Relaxed structures: I4/mmm Nd2O2Te(102) on Pm-3m SrTiO3(100)

1 cell of Nd2O2Te(102) on 4 of SrTiO3(100), with [010] along [010]; the film is strained by +2.7% and −3.5% in the plane and +0.1% along its normal. The learned potential PET-MAD placed the film on the substrate, for up to three pairs of terminations. DFT then relaxed up to 6 Å on each side of the interface, with the rest of the substrate held and the rest of the film rigid, and the same atoms of each slab alone.

The interface (22 Nd, 82 O, 20 Sr, 11 Te and 20 Ti atoms), relaxed in r2SCAN+rVV10:
155
Lattice="3.902 0 0 0 15.6079 0 0 0 51.2" pbc="T T F"
O 1.948 1.948 6.774
O 1.948 5.85 6.774
O 1.948 9.752 6.774
O 1.948 13.654 6.774
Sr 0.004 0.002 6.983
Sr 0.004 3.904 6.983
Sr 0.004 7.806 6.983
Sr 0.004 11.708 6.983
O 3.901 1.949 8.72
Ti 1.952 1.952 8.675
O 1.95 3.9 8.72
Ti 1.952 5.854 8.675
O 3.901 5.851 8.72
O 1.95 7.802 8.72
Ti 1.952 9.756 8.675
O 3.901 9.753 8.72
O 1.95 11.704 8.72
Ti 1.952 13.658 8.675
O 3.901 13.655 8.72
O 1.95 15.606 8.72
Sr 0.002 0.001 10.728
O 1.95 1.949 10.686
Sr 0.002 3.903 10.728
O 1.95 5.851 10.686
Sr 0.002 7.805 10.728
O 1.95 9.753 10.686
Sr 0.002 11.707 10.728
O 1.95 13.655 10.686
O 1.951 0 12.621
O 0 1.951 12.621
Ti 1.951 1.951 12.621
O 1.951 3.902 12.621
O 0 5.853 12.621
Ti 1.951 5.853 12.621
O 1.951 7.804 12.621
O 0 9.755 12.621
Ti 1.951 9.755 12.621
O 1.951 11.706 12.621
O 0 13.657 12.621
Ti 1.951 13.657 12.621
Sr 0 0 14.572
O 1.951 1.951 14.572
Sr 0 3.902 14.572
O 1.951 5.853 14.572
Sr 0 7.804 14.572
O 1.951 9.755 14.572
Sr 0 11.706 14.572
O 1.951 13.657 14.572
O 1.951 0 16.523
O 0 1.951 16.523
Ti 1.951 1.951 16.523
O 1.951 3.902 16.523
O 0 5.853 16.523
Ti 1.951 5.853 16.523
O 1.951 7.804 16.523
O 0 9.755 16.523
Ti 1.951 9.755 16.523
O 1.951 11.706 16.523
O 0 13.657 16.523
Ti 1.951 13.657 16.523
Sr 0 0 18.474
O 1.951 1.951 18.474
Sr 0 3.902 18.474
O 1.951 5.853 18.474
Sr 0 7.804 18.474
O 1.951 9.755 18.474
Sr 0 11.706 18.474
O 1.951 13.657 18.474
O 1.962 0.005 20.35
Ti 1.935 1.932 20.445
O 0.011 5.839 20.395
Ti 1.929 5.84 20.4
O 1.959 7.802 20.41
Ti 1.944 9.748 20.45
O 0.005 9.776 20.398
O 0.006 13.675 20.431
Ti 1.929 13.668 20.377
O 0.007 1.944 20.466
O 1.961 3.873 20.467
O 1.958 11.751 20.461
O 1.972 5.863 22.328
Sr 3.895 7.845 22.342
O 1.959 9.765 22.342
Sr 3.872 0.03 22.395
Sr 3.888 3.813 22.443
Sr 3.887 11.697 22.374
O 1.958 13.856 22.381
O 1.96 1.773 22.454
O 1.966 3.892 24.191
Ti 1.932 5.771 24.187
O 0.013 9.737 24.209
O 1.977 11.774 24.199
O 0.031 13.676 24.207
Ti 1.853 13.698 24.194
O 0.019 5.947 24.275
O 1.967 7.78 24.305
Ti 1.959 9.965 24.38
Ti 1.893 1.883 24.468
O 0.03 1.998 24.46
O 1.983 15.536 24.751
Nd 0.012 8.031 25.869
O 1.964 9.537 26.201
O 1.97 2.078 26.392
Te 1.97 5.691 27.029
Nd 0.017 3.028 27.082
Nd 1.977 15.458 27.507
O 0.023 0.949 28.074
O 0.017 8.705 28.113
Te 0.026 12.737 28.141
Nd 1.968 9.84 28.595
Nd 0.019 6.721 29.423
O 1.974 15.456 29.84
Te 1.974 3.647 29.983
O 1.97 7.852 29.951
Nd 0.023 0.873 30.508
Nd 1.972 13.364 31.024
O 0.021 6.61 31.668
Te 0.021 10.537 31.665
O 0.02 14.461 31.669
Nd 1.972 7.748 32.261
Nd 0.021 4.418 32.783
Te 1.972 1.627 33.378
O 1.971 5.551 33.382
O 1.972 13.308 33.381
Nd 0.02 14.446 33.974
Nd 1.972 11.115 34.497
O 0.021 4.398 35.095
Te 0.021 8.325 35.091
O 0.02 12.248 35.095
Nd 1.972 5.536 35.688
Nd 0.021 2.205 36.21
O 1.971 3.338 36.809
O 1.972 11.095 36.808
Te 1.972 15.023 36.805
Nd 0.02 12.233 37.401
Nd 1.972 8.903 37.924
O 0.021 2.185 38.521
Te 0.021 6.112 38.518
O 0.02 10.036 38.522
Nd 1.97 3.315 39.186
Nd 0.021 0.088 39.613
O 1.973 1.165 40.3
O 1.974 8.883 40.298
Te 1.972 12.876 40.322
Nd 0.021 10.036 40.889
Nd 1.975 6.764 41.519
O 0.021 0.098 42.013
Te 0.018 3.95 42.049
O 0.024 7.913 42.078
Nd 1.971 1.191 42.613
Nd 0.018 13.645 43.174
Te 1.974 10.803 43.81
O 1.972 14.693 43.765
O 1.976 7.105 43.943
Nd 0.024 8.16 44.309

The strained slab of I4/mmm Nd2O2Te(102) alone (22 Nd, 22 O and 11 Te atoms), relaxed in r2SCAN+rVV10:
55
Lattice="3.902 0 0 0 15.6079 0 0 0 32" pbc="T T F"
Nd 0.019 8.458 6.926
O 1.97 9.534 7.207
O 1.97 1.983 7.412
Te 1.97 5.858 7.432
Nd 0.019 3.007 8.034
Nd 1.97 15.548 8.613
O 0.019 8.779 9.103
Te 0.019 12.791 9.126
O 0.019 0.997 9.177
Nd 1.97 9.907 9.575
Nd 0.019 6.7 10.274
Te 1.97 3.798 10.832
O 1.97 7.832 10.837
O 1.97 15.548 10.878
Nd 0.019 0.968 11.528
Nd 1.97 13.404 11.942
O 0.02 6.648 12.575
Te 0.02 10.575 12.572
O 0.019 14.498 12.576
Nd 1.97 7.786 13.168
Nd 0.02 4.455 13.691
Te 1.971 1.664 14.285
O 1.97 5.588 14.289
O 1.971 13.345 14.288
Nd 0.019 14.483 14.881
Nd 1.971 11.153 15.404
O 0.02 4.435 16.002
Te 0.02 8.362 15.998
O 0.019 12.286 16.003
Nd 1.97 5.573 16.595
Nd 0.02 2.242 17.117
O 1.97 3.376 17.716
O 1.971 11.133 17.715
Te 1.971 15.06 17.712
Nd 0.019 12.271 18.308
Nd 1.971 8.94 18.831
O 0.02 2.223 19.428
Te 0.02 6.15 19.425
O 0.019 10.073 19.429
Nd 1.969 3.352 20.093
Nd 0.02 0.126 20.52
O 1.971 1.203 21.208
O 1.973 8.92 21.205
Te 1.971 12.914 21.229
Nd 0.019 10.073 21.796
Nd 1.973 6.801 22.426
O 0.02 0.136 22.92
Te 0.017 3.987 22.956
O 0.023 7.951 22.985
Nd 1.97 1.229 23.521
Nd 0.017 13.682 24.081
Te 1.972 10.841 24.717
O 1.971 14.73 24.672
O 1.975 7.142 24.851
Nd 0.022 8.198 25.216

The interface (22 Nd, 82 O, 20 Sr, 11 Te and 20 Ti atoms), relaxed in r2SCAN+rVV10:
155
Lattice="3.902 0 0 0 15.6079 0 0 0 51.2" pbc="T T F"
O 1.989 0.035 6.567
O 0.046 1.979 6.573
O 1.989 3.937 6.567
O 0.046 5.881 6.573
O 1.989 7.839 6.567
O 0.046 9.783 6.573
O 1.989 11.741 6.567
O 0.046 13.685 6.573
Ti 1.89 1.905 6.661
Ti 1.89 5.806 6.661
Ti 1.89 9.708 6.661
Ti 1.89 13.61 6.661
Sr 3.867 3.886 8.401
Sr 3.867 7.787 8.401
Sr 3.867 11.69 8.401
Sr 3.867 15.591 8.401
O 1.97 1.957 8.502
O 1.97 5.859 8.502
O 1.97 9.761 8.502
O 1.97 13.663 8.502
O 1.979 0.001 10.453
Ti 1.908 1.948 10.469
O 0.022 1.952 10.452
O 1.979 3.902 10.453
Ti 1.908 5.85 10.469
O 0.022 5.854 10.452
O 1.979 7.804 10.453
O 0.022 9.756 10.452
Ti 1.908 9.752 10.469
O 1.979 11.707 10.453
O 0.022 13.658 10.452
Ti 1.908 13.654 10.469
Sr 0 0 12.391
O 1.951 1.951 12.391
Sr 0 3.902 12.391
O 1.951 5.853 12.391
Sr 0 7.804 12.391
O 1.951 9.755 12.391
Sr 0 11.706 12.391
O 1.951 13.657 12.391
O 1.951 0 14.342
O 0 1.951 14.342
Ti 1.951 1.951 14.342
O 1.951 3.902 14.342
O 0 5.853 14.342
Ti 1.951 5.853 14.342
O 1.951 7.804 14.342
O 0 9.755 14.342
Ti 1.951 9.755 14.342
O 1.951 11.706 14.342
O 0 13.657 14.342
Ti 1.951 13.657 14.342
Sr 0 0 16.293
O 1.951 1.951 16.293
Sr 0 3.902 16.293
O 1.951 5.853 16.293
Sr 0 7.804 16.293
O 1.951 9.755 16.293
Sr 0 11.706 16.293
O 1.951 13.657 16.293
O 1.951 0 18.244
O 0 1.951 18.244
Ti 1.951 1.951 18.244
O 1.951 3.902 18.244
O 0 5.853 18.244
Ti 1.951 5.853 18.244
O 1.951 7.804 18.244
O 0 9.755 18.244
Ti 1.951 9.755 18.244
O 1.951 11.706 18.244
O 0 13.657 18.244
Ti 1.951 13.657 18.244
Sr 0.001 3.944 20.131
O 1.951 5.858 20.15
Sr 0 7.836 20.145
O 1.951 1.901 20.192
O 1.951 9.774 20.185
Sr 0.001 11.676 20.177
O 1.952 13.67 20.233
Sr 0.001 15.579 20.169
O 1.952 3.908 22.047
O 0.001 1.951 22.136
Ti 1.953 1.993 22.122
O 0.001 5.895 22.073
Ti 1.952 5.904 22.134
O 1.952 7.811 22.104
O 0.001 9.738 22.16
Ti 1.952 9.737 22.228
O 1.952 11.701 22.171
O 0.001 13.649 22.209
Ti 1.952 13.62 22.234
O 1.952 15.602 22.242
Sr 0.002 4.074 23.839
Sr 0.001 15.597 23.869
O 1.952 5.845 24.006
Sr 0 7.763 23.991
Sr 0.001 11.665 23.973
O 1.952 2.107 24.096
O 1.951 9.672 24.118
O 1.952 13.551 24.249
Nd 1.954 2.632 26.329
O 0.003 3.801 26.425
O 0.003 11.932 26.419
Nd 1.954 13.034 26.951
Te 0.003 0.16 27.06
Nd 0.003 10.002 27.884
Te 1.955 7.28 28.301
O 1.954 11.13 28.354
O 1.955 3.249 28.54
Nd 0.004 4.34 28.895
Nd 1.955 1.143 29.68
O 0.004 10.034 30.146
O 0.004 2.296 30.198
Te 0.004 13.834 30.221
Nd 1.955 11.101 30.778
Nd 0.004 7.922 31.288
O 1.956 1.156 31.912
Te 1.956 5.083 31.908
O 1.955 9.006 31.912
Nd 0.004 2.294 32.505
Nd 1.956 14.571 33.027
O 0.004 0.096 33.626
O 0.005 7.853 33.625
Te 0.005 11.78 33.622
Nd 1.955 8.991 34.218
Nd 0.005 5.661 34.741
Te 1.956 2.87 35.335
O 1.955 6.794 35.339
O 1.956 14.551 35.338
Nd 0.004 0.081 35.931
Nd 1.956 12.358 36.454
Te 0.005 9.568 37.048
O 0.005 5.641 37.052
O 0.004 13.491 37.053
Nd 1.955 6.779 37.645
Nd 0.005 3.448 38.167
Te 1.956 0.658 38.762
O 1.955 4.581 38.766
O 1.956 12.338 38.765
Nd 0.003 13.468 39.43
Nd 1.956 10.242 39.857
O 0.007 3.428 40.542
O 0.005 11.319 40.544
Te 0.005 7.422 40.566
Nd 1.955 4.581 41.132
Nd 0.007 1.309 41.762
O 1.959 2.459 42.321
O 1.956 10.252 42.257
Te 1.953 14.103 42.292
Nd 0.003 11.345 42.857
Nd 1.952 8.19 43.418
O 0.005 9.238 44.008
Te 0.006 5.349 44.054
O 0.009 1.65 44.187
Nd 1.958 2.706 44.552
